Relaxed surfaces of VAlS4 (I222)

Miller indices refer to the conventional cell with roughly a = 9.5 Å, b = 5.7 Å, c = 5.7 Å. A slab's termination, or an adsorbate's site, needn't be the most stable one. Unless it was free, the lattice is the bulk crystal's, which may come from another functional.

A (110) slab (3 Al, 12 S and 3 V atoms), relaxed in r2SCAN+rVV10:
18
Lattice="5.5712 0 0 -2.7856 5.6518 0 0 0 27.1427" pbc="T T F"
S 4.12 2.756 7.255
S 1.477 4.859 8.415
Al 0.007 3.216 8.92
V 2.794 3.22 8.884
S 1.489 1.568 9.361
S -1.484 3.698 10.546
S 4.08 0.236 11.94
S 1.461 2.388 13.051
Al -0.015 0.756 13.571
V 2.77 0.756 13.571
S -1.325 4.776 14.092
S 4.08 1.276 15.203
S 1.302 3.466 16.597
S -1.297 5.595 17.781
Al 2.793 3.947 18.223
V 0.008 3.943 18.259
S 4.263 2.305 18.728
S 1.334 4.408 19.888

A (210) slab (6 Al, 24 S and 6 V atoms), relaxed in r2SCAN+rVV10:
36
Lattice="5.5712 0 0 0 14.5184 0 0 0 27.0478" pbc="T T F"
S 1.328 6.93 7.29
S 4.26 5.181 8.947
V -0.001 6.893 8.981
Al 2.785 6.891 9.019
S 4.259 8.604 9.024
S 4.107 12.34 9.087
S 1.291 6.861 10.712
S 1.478 10.55 10.717
V 2.782 12.269 10.781
Al 5.566 12.253 10.811
S 1.464 13.972 10.85
S 1.322 3.148 10.895
S 4.263 1.377 12.533
S 4.077 12.202 12.507
V 0.005 3.085 12.599
Al 2.79 3.091 12.612
S 4.27 4.8 12.669
S 4.094 8.494 12.731
S 1.308 3.025 14.317
S 1.485 6.72 14.378
Al 0.005 8.428 14.435
V 2.791 8.434 14.448
S 1.477 10.143 14.515
S 1.291 13.836 14.541
S 4.107 8.371 16.153
S 4.25 12.066 16.198
Al 2.781 13.785 16.237
S 4.263 0.969 16.331
S 4.077 4.658 16.336
V 5.567 13.768 16.267
S 1.474 2.916 18.024
Al 5.571 4.629 18.029
S 1.321 13.697 17.961
V 2.785 4.626 18.066
S 1.474 6.338 18.1
S 4.114 4.59 19.757
